Relaxed structures: amorphous Al67Hf24Ti9 oxide

A learned potential made each cell by melting and quenching, and DFT then relaxed it at 0 K.

A cell of the glass, with its volume free (Al26Hf9O63Ti3), relaxed in r2SCAN+rVV10:
101
Lattice="10.3316 0 0 0 10.3316 0 0 0 10.3316" pbc="T T T"
O 3.255 0.717 0.152
O 0.101 8.435 0.161
O 7.725 8.324 0.265
Hf 9.696 4.099 0.412
Al 1.635 1.475 0.547
O 5.525 10.262 0.767
O 8.41 0.495 0.933
Al 6.752 2.834 0.859
O 2.607 8.638 1.133
O 3.51 4.663 1.152
Al 7.097 9.677 1.184
O 0.297 2.565 1.427
Al 4.705 6.021 1.397
O 6.441 5.886 1.474
O 0.493 0.194 1.619
Al 4.268 1.007 1.62
O 5.139 2.587 1.657
Hf 8.077 6.912 1.82
Al 0.915 8.801 1.903
O 2.701 1.971 2.11
O 9.138 5.089 2.124
O 7.992 2.742 2.167
Al 9.248 1.382 2.259
Al 3.702 3.481 2.583
O 10.06 7.612 2.555
O 4.16 7.119 2.653
Al 3.469 8.707 2.741
O 7.235 8.761 2.658
O 4.231 10.278 3.064
Al 1.317 2.267 3.24
Al 8.803 3.993 3.485
O 4.622 4.733 3.469
O 1.869 8.892 3.477
O 8.946 0.33 3.69
O 9.914 2.599 3.767
O 2.201 3.676 3.802
O 8.014 6.877 4.025
O 4.916 2.308 4.239
Al 10.324 6.847 4.151
O 1.689 6.274 4.382
O 1.235 0.974 4.496
Hf 3.73 6.32 4.522
Hf 7.965 9.078 4.546
Al 4.893 0.623 4.586
O 7.465 4.036 4.661
O 9.759 5.169 4.692
Ti 5.682 3.876 4.823
O 3.946 8.286 4.935
Al 9.824 1.207 5.083
O 6.207 9.953 5.08
O 5.739 5.89 5.32
O 9.84 8.224 5.25
Hf 2.188 9.668 5.34
Hf 1.196 4.457 5.531
Ti 7.465 6.169 5.646
O 3.884 0.192 6.004
O 8.687 0.164 6.11
O 3.156 5.1 6.055
O 9.998 2.656 6.291
O 7.111 7.908 6.256
O 5.313 3.65 6.585
O 1.773 8.072 6.557
O 2.163 2.922 6.743
Hf 5.106 8.811 6.661
O 0.816 0.065 6.856
Al 0.096 8.709 6.857
O 0.909 5.555 7.203
Al 8.804 3.488 7.304
Al 3.632 3.721 7.255
O 8.076 5.083 7.317
O 4.257 7.038 7.29
O 7.478 2.328 7.418
Al 2.442 6.496 7.381
Al 7.758 0.577 7.529
O 6.218 10.11 7.834
Hf 0.914 1.978 7.976
O 9.523 7.76 8.065
O 4.304 2.307 8.248
Al 5.995 3.022 8.226
O 3.334 5.031 8.541
O 3.994 9.21 8.575
Al 4.977 6.191 8.678
O 6.676 6.992 8.651
O 9.805 3.222 8.75
Al 7.911 8.255 8.83
O 8.594 9.97 8.783
O 5.849 4.67 8.886
O 2.001 7.35 8.969
Al 7.485 5.406 9.081
Hf 4.809 0.627 9.211
Ti 0.256 6.936 9.441
O 0.674 0.707 9.519
O 6.336 1.963 9.682
O 1.938 2.865 9.662
Al 3.24 8.243 9.862
Al 2.516 4.482 10.023
O 8.911 6.105 10.013
O 7.769 3.963 10.2
O 4.39 6.923 10.203
Al 9.716 10.107 10.241
O 0.969 5.331 10.317

A cell of the glass, with its volume free (Al24Hf9O62Ti4), relaxed in r2SCAN+rVV10:
99
Lattice="10.2671 0 0 0 10.2671 0 0 0 10.2671" pbc="T T T"
O 1.533 8.317 0.047
O 6.41 5.993 0.071
O 8.985 8.905 0.111
O 1.881 5.629 0.236
O 4.242 7.903 0.364
O 9.106 2.714 0.589
O 1.441 2.847 0.661
Ti 4.088 0.68 0.901
Hf 7.733 4.586 0.917
O 4.121 2.519 0.993
O 9.415 5.521 1.047
Al 5.183 6.569 1.236
Al 7.862 1.618 1.307
O 4.187 5.043 1.293
Al 2.763 8.435 1.31
O 0.097 0.522 1.441
O 5.466 10.158 1.608
O 6.671 2.869 1.695
Ti 9.397 9.382 1.944
Hf 0.822 5.951 2
O 7.792 0.055 2.138
O 2.861 10.097 2.073
Ti 0.313 2.2 2.303
O 10.237 7.74 2.344
O 6.48 5.307 2.431
O 2.602 7.188 2.547
Hf 4.994 3.666 2.595
O 0.596 4.048 2.915
O 8.826 2.232 2.961
O 5.219 7.414 2.976
O 7.738 8.023 3.373
Hf 6.358 9.565 3.406
O 3.551 2.511 3.579
Al 7.006 6.451 3.645
Al 2.984 0.769 3.724
O 1.218 1.344 3.661
O 3.896 4.961 3.945
Al 3.724 6.734 3.866
O 9.653 9.684 3.897
O 8.672 5.672 4.027
O 4.629 0.208 4.099
O 0.844 6.143 4.213
Al 7.746 2.416 4.351
O 6.236 3.433 4.406
Hf 9.682 7.657 4.387
Ti 10.14 4.612 4.56
O 7.005 0.887 4.753
Al 0.675 0.015 4.915
Al 3.197 3.57 4.986
O 6.264 6.268 5.23
O 2.44 10.154 5.258
O 8.94 3.24 5.358
O 0.825 8.446 5.545
O 1.564 3.852 5.611
O 3.361 7.16 5.603
O 6.089 9.007 5.566
Al 5.958 4.618 5.68
Hf 5.266 0.553 5.986
O 8.593 7.568 6.114
O 3.631 2.024 6.161
O 0.438 1.064 6.338
O 4.256 4.416 6.339
Al 2.449 8.584 6.36
O 9.87 5.178 6.643
Hf 6.7 7.619 6.846
O 6.984 4.252 7.028
Al 8.695 3.672 7.08
Al 3.684 6.131 7.103
O 3.945 9.707 7.148
Al 1.11 4.282 7.254
Al 9.306 6.655 7.448
Hf 2.265 0.85 7.491
Al 9.522 0.78 7.568
O 8.264 1.965 7.568
Al 4.254 3.064 7.604
O 5.566 1.833 7.71
O 5.338 6.361 7.651
O 1.488 9.342 7.793
O 2.252 5.381 7.958
O 8.847 9.515 8.022
O 7.784 6.404 8.209
O 3.181 7.56 8.182
O 10.2 3.479 8.292
O 2.629 2.727 8.398
O 0.228 7.238 8.521
O 6.165 8.864 8.59
Al 6.959 2.182 8.721
Al 6.368 5.237 8.66
O 4.703 4.188 8.923
Al 4.338 8.787 8.901
O 0.404 0.906 8.966
Al 0.208 8.987 9.148
Al 1.824 6.838 9.168
O 7.279 3.786 9.375
Al 7.648 9.514 9.366
O 3.631 0.081 9.527
Al 0.181 2.484 9.747
O 7.281 0.921 9.922
Hf 3.088 3.973 10.186

A cell of the glass, with its volume free (Al26Hf9O63Ti3), relaxed in r2SCAN+rVV10:
101
Lattice="10.3494 0 0 0 10.3494 0 0 0 10.3494" pbc="T T T"
Al 5.039 6.323 0
O 0.992 3.553 0.148
Ti 1.664 5.287 0.064
O 8.498 4.042 0.215
Hf 2.263 1.755 0.384
Al 9.274 7.709 0.396
O 6.702 6.669 0.535
O 6.575 1.876 0.589
O 5.617 4.417 0.579
O 4.688 7.935 0.712
O 7.823 9.045 0.713
Al 9.174 0.111 0.76
O 0.095 1.434 1.04
Al 9.851 3.155 0.98
O 10.273 9.06 1.106
Al 3.727 9.401 1.127
Al 7.376 5.174 1.174
O 5.588 10.081 1.283
Al 6.347 8.305 1.407
O 8.878 6.397 1.544
O 2.979 0.572 1.901
O 3.026 3.257 1.871
O 1.785 5.519 1.89
Al 4.625 3.99 2.036
O 8.292 0.985 2.089
Al 6.441 1.195 2.235
O 2.59 8.337 2.159
O 10.123 3.966 2.524
Al 0.922 8.776 2.492
O 4.475 5.612 2.799
O 5.638 2.754 2.895
Al 1.645 3.901 2.91
O 7.28 4.925 2.96
O 6.593 8.074 3.159
Hf 9.437 5.772 3.34
O 0.395 7.331 3.392
Al 2.421 0.919 3.539
O 1.264 2.244 3.49
Hf 2.693 6.715 3.454
Hf 9.707 1.287 3.562
O 1.01 10.125 3.649
O 6.384 0.364 3.802
O 9.052 9.688 4.105
O 8.302 2.738 4.183
Al 6.68 3.475 4.154
Hf 5.993 6.405 4.19
O 2.028 4.958 4.365
O 3.642 0.888 4.669
O 8.223 6.599 4.743
O 4.226 7.298 4.651
Hf 7.233 9.173 4.904
Al 5.278 1.011 5.032
O 1.997 8.131 5.12
O 5.823 4.734 5.2
O 9.968 4.681 5.294
Hf 0.162 9.031 5.48
O 9.951 1.542 5.557
O 6.109 2.408 5.616
Al 9.063 3.088 5.772
O 6.305 7.549 5.98
Al 3.374 7.777 6.13
O 5.93 10.156 6.13
Al 8.879 5.958 6.305
Hf 1.413 4.812 6.416
O 1.754 2.822 6.465
O 7.874 4.228 6.456
O 10.184 7.277 6.456
O 8.607 9.395 6.54
Al 6.046 3.765 6.729
O 2.903 6.218 6.817
O 0.995 10.243 6.872
Al 0.534 1.622 7.131
O 3.74 0.959 7.413
O 4.359 3.9 7.359
O 3.891 8.855 7.432
O 9.544 2.747 7.626
Al 6.446 7.244 7.712
Al 5.188 10.111 7.689
Ti 3.093 2.562 7.849
O 10.165 5.339 7.756
O 7.853 6.196 7.851
Al 3.679 5.398 8.2
Ti 2.35 9.786 8.24
Al 0.165 7.136 8.284
Al 8.301 9.414 8.252
O 2.14 4.44 8.378
O 1.574 8.221 8.387
O 6.56 8.904 8.435
O 6.607 3.504 8.467
Hf 8.51 4.236 8.496
O 5.199 6.32 8.509
O 1.552 1.476 8.713
O 5.75 0.924 8.873
O 9.233 8.144 9.006
O 8.457 0.396 9.443
O 3.817 2.583 9.703
Al 5.635 2.661 9.697
O 3.392 5.763 9.999
O 0.375 6.512 10.034
O 2.949 10.117 9.991
Al 6.712 0.215 10.146

A cell of the glass, with its volume free (Al24Hf9O60Ti3), relaxed in r2SCAN+rVV10:
96
Lattice="10.2663 0 0 0 10.2663 0 0 0 10.2663" pbc="T T T"
O 10.016 3.812 0.204
O 7.913 8.619 0.19
O 6.899 5.563 0.272
O 3.355 8.477 0.299
Hf 4.9 9.849 0.519
O 2.563 4.038 0.79
Ti 0.588 0.405 0.904
O 7.736 3.278 0.964
Al 4.174 6.818 1.038
O 5.634 7.895 0.983
O 9 0.954 1.133
O 3.593 0.771 1.284
Al 1.309 7.673 1.438
Al 7.08 1.655 1.624
O 1.027 2.035 1.569
O 9.87 7.2 1.627
O 2.602 6.646 1.87
O 5.68 2.804 2.109
O 1.298 9.345 2.139
O 6.078 0.068 2.218
Hf 9.55 3.009 2.197
Hf 6.667 4.694 2.181
O 4.753 5.554 2.322
Hf 2.379 4.81 2.737
O 7.29 6.882 2.719
O 8.637 4.747 2.845
Hf 4.3 1.603 2.927
Ti 6.443 8.482 2.916
O 8.018 1.984 3.194
O 0.779 3.761 3.339
Hf 9.219 6.608 3.533
O 4.777 7.914 3.52
O 3.138 3.028 3.613
O 0.891 6.194 3.796
Al 4.839 6.075 4.171
O 9.788 8.583 4.182
Hf 1.273 9.79 4.172
O 3.438 0.079 4.263
O 0.804 1.36 4.266
O 6.22 4.935 4.356
O 7.235 8.928 4.43
O 3.186 5.549 4.521
O 5.58 1.556 4.551
Al 7.288 1.842 4.768
Al 1.736 2.769 4.768
Al 4.093 8.584 5.03
O 2.345 8.271 5.26
Al 1.633 5.882 5.369
O 8.706 5.931 5.466
Ti 8.694 9.241 5.635
Al 7.358 4.796 5.726
Al 4.413 1.04 5.78
O 7.866 3.125 5.835
O 4.894 7.013 5.773
O 7.992 0.703 5.928
O 1.327 4.179 5.867
O 2.906 2.038 6.149
O 0.323 9.806 6.191
O 4.804 9.64 6.254
O 0.78 6.759 6.747
Al 1.362 8.428 6.714
O 8.626 8.098 6.945
O 5.226 1.954 7.103
Al 8.451 1.947 7.205
O 0.001 2.11 7.218
Al 9.206 6.399 7.209
O 6.811 5.344 7.333
Al 0.673 3.71 7.413
Al 3.737 2.897 7.496
O 3.845 4.638 7.461
Hf 5.016 6.184 7.601
O 9.547 4.68 7.814
O 3.494 7.801 7.841
Al 4.856 8.994 7.849
Al 0.37 0.488 8.042
O 1.607 9.384 8.166
O 8.822 0.506 8.354
O 7.44 2.772 8.504
O 5.993 7.827 8.533
O 1.973 3.574 8.639
Al 5.832 1.838 8.803
O 4.819 0.125 8.859
O 8.665 6.581 9.101
Al 2.385 8.155 9.167
O 4.453 2.898 9.258
O 1.099 1.281 9.541
Al 3.468 4.355 9.54
Hf 8.281 4.382 9.479
O 4.213 5.925 9.735
O 1.094 7.267 9.925
Al 8.352 0.002 9.968
Al 6.892 7.283 9.973
O 10.103 9.417 10.027
O 6.674 0.911 10.217
Al 9.556 7.702 10.183
Al 1.324 2.948 10.264

A cell of the glass, with its volume free (Al26Hf9O65Ti4), relaxed in r2SCAN+rVV10:
104
Lattice="10.544 0 0 0 10.544 0 0 0 10.544" pbc="T T T"
O 1.598 6.307 0.234
Al 5.801 1.087 0.495
O 4.353 6.987 0.616
O 10.22 8.409 0.636
Al 10.462 6.653 0.694
O 5.23 2.797 1.002
O 10.349 3.67 1.1
O 3.024 9.666 1.13
Al 3.644 3.508 1.209
Al 8.796 4.583 1.16
O 7.021 5.207 1.177
O 9.251 0.276 1.351
Al 2.898 6.435 1.613
O 2.087 2.988 1.812
Hf 6.215 7.24 1.774
Al 6.41 3.68 1.905
O 8.06 3.121 1.972
O 6.588 0.83 2.096
O 3.961 4.985 2.109
O 9.785 5.76 2.136
Al 9.326 9.034 2.164
O 5.49 8.938 2.385
O 8.122 7.639 2.462
Al 3.662 9.354 2.674
Hf 8.487 1.349 2.945
Hf 0.627 4.148 2.916
O 3.296 7.617 2.906
O 1.644 5.91 2.975
O 10.499 8.146 3.287
Al 6.082 10.238 3.449
O 10.199 2.253 3.512
O 5.687 3.598 3.509
O 8.504 9.921 3.519
O 4.391 0.194 3.624
Al 4.681 5.058 3.741
O 5.807 6.415 3.687
Ti 9.362 6.688 3.84
O 2.292 9.618 4.061
Hf 1.791 7.705 4.265
O 9.751 4.9 4.359
O 6.928 1.028 4.56
O 1.344 3.684 4.771
Al 3.246 0.388 4.944
Al 5.868 2.446 4.877
O 6.462 9.063 4.933
O 3.632 4.923 5.088
Al 0.117 1.97 5.201
Al 6.356 7.279 5.169
Al 8.003 10.062 5.229
O 8.119 6.941 5.259
O 4.194 2.063 5.366
O 0.207 6.866 5.417
O 9.382 0.787 5.555
O 1.757 1.293 5.634
O 6.739 3.513 5.904
Al 0.233 4.867 5.889
O 2.977 7.593 6.034
Hf 2.751 3.269 6.142
O 5.448 6.325 6.417
O 10.49 3.101 6.607
Al 3.516 5.942 6.622
O 8.808 9.232 6.598
O 3.425 10.16 6.57
O 1.75 5.215 6.894
Hf 9.395 7.316 6.963
O 9.592 5.319 7.187
Al 9.318 0.286 7.339
Al 2.08 0.5 7.332
Hf 6.075 4.522 7.396
O 4.014 4.277 7.491
Al 3.456 8.613 7.479
O 8.5 1.879 7.691
O 0.477 10.468 7.661
O 6.736 10.464 7.787
O 2.599 2.077 7.942
Ti 9.499 3.559 8.156
O 7.769 7.279 8.176
O 5.603 2.656 8.256
Al 6.922 1.569 8.358
O 3.107 6.681 8.411
O 4.97 8.325 8.44
O 0.373 7.503 8.482
O 7.785 4.325 8.603
Al 1.447 5.909 8.694
O 2.519 9.529 8.809
Al 3.974 2.701 8.893
Ti 6.608 9.098 8.994
O 0.621 4.314 9.062
O 5.718 5.633 9.187
O 9.115 10.138 9.185
Al 4.529 6.884 9.451
Hf 0.461 9.383 9.484
O 9.858 2.281 9.639
Ti 7.517 6.109 9.561
O 4.217 1.196 9.979
O 7.257 1.605 10.102
O 3.083 3.662 10.09
O 1.315 0.693 10.248
Al 2.989 0.006 10.262
Al 8.877 0.974 10.308
O 9.205 5.75 10.321
Hf 1.12 2.823 10.413
O 6.021 9.959 10.359
O 6.976 7.638 10.465

A cell of the glass, with its volume free (Al24Hf9O60Ti3), relaxed in r2SCAN+rVV10:
96
Lattice="10.128 0 0 0 10.128 0 0 0 10.128" pbc="T T T"
Al 3.124 2.846 0.006
Hf 1.055 5.132 0.472
O 2.248 6.787 0.533
Al 8.98 7.113 0.48
O 8.915 8.81 0.489
O 4.88 5.676 0.604
O 6.085 8.768 0.61
O 1.314 9.808 0.577
O 1.608 2.461 0.919
O 4.513 2.918 1.048
O 7.5 6.367 1.01
Ti 2.563 8.567 0.986
O 7.331 3.408 1.159
O 9.678 3.973 1.292
Ti 9.206 0.087 1.473
O 7.453 0.605 1.617
Hf 5.67 7.091 1.785
O 9.903 6.524 1.915
O 4.104 9.114 2.011
Al 5.865 9.88 2.053
O 2.034 4.718 2.468
Hf 8.305 4.981 2.481
O 1.797 8.36 2.634
Al 7.353 1.984 2.844
Al 4.301 2.555 2.76
Hf 0.868 3.044 2.78
O 5.546 1.363 2.86
O 9.389 1.747 2.871
O 9.609 9.343 3.14
O 6.62 5.937 3.199
O 6.386 8.536 3.161
O 4.05 6.808 3.266
Al 0.207 7.66 3.259
O 2.702 2.129 3.452
O 4.658 4.082 3.57
Al 3.3 5.241 3.574
O 7.318 3.565 3.772
O 9.789 4.483 3.798
Hf 3.242 8.495 4.143
O 7.495 0.85 4.285
O 8.885 7.096 4.365
Al 7.109 7.505 4.427
Al 6.087 4.677 4.492
O 1.323 7.205 4.678
Hf 9.438 0.643 4.775
O 4.379 10 4.807
O 0.638 2.543 5.019
Al 2.254 1.694 5.114
O 1.448 0.103 5.172
Al 6.091 0.2 5.176
O 3.093 5.087 5.344
Al 9.846 4.054 5.486
O 6.344 6.241 5.45
O 6.897 8.806 5.693
Al 9.977 7.217 5.889
O 3.609 7.649 6.032
O 9.481 9.076 6.12
O 3.202 2.544 6.338
O 5.809 4.009 6.252
Al 2.194 6.448 6.26
O 5.957 1.463 6.434
O 0.487 5.383 6.402
O 8.703 1.525 6.494
O 8.394 4.166 6.557
Al 7.282 2.632 6.823
Ti 3.942 4.309 6.935
Al 1.12 9.503 6.915
O 8.673 6.789 7.097
O 1.181 7.735 7.1
Al 7.951 8.492 7.077
O 2.831 9.909 7.249
Hf 6.798 5.724 7.325
Hf 4.195 1.263 7.62
Al 3.878 8.533 7.566
O 2.831 5.587 7.695
Al 9.537 5.252 7.984
O 0.451 0.519 8.111
O 6.613 7.559 8.104
O 5.15 9.712 8.111
Al 8.856 1.013 8.278
O 5.061 5.36 8.306
O 7.868 9.693 8.364
O 7.625 2.355 8.616
O 4.69 3.002 8.589
O 0.028 3.87 8.938
O 7.631 4.795 8.99
O 2.808 1.461 9.146
O 3.764 7.838 9.148
Al 6.394 8.984 9.074
Al 3.58 6.092 9.382
O 9.943 6.312 9.404
Al 1.138 1.13 9.7
O 2.758 4.495 9.794
Al 8.727 3.217 9.906
Hf 5.856 4.076 9.945
O 9.458 1.467 10.088
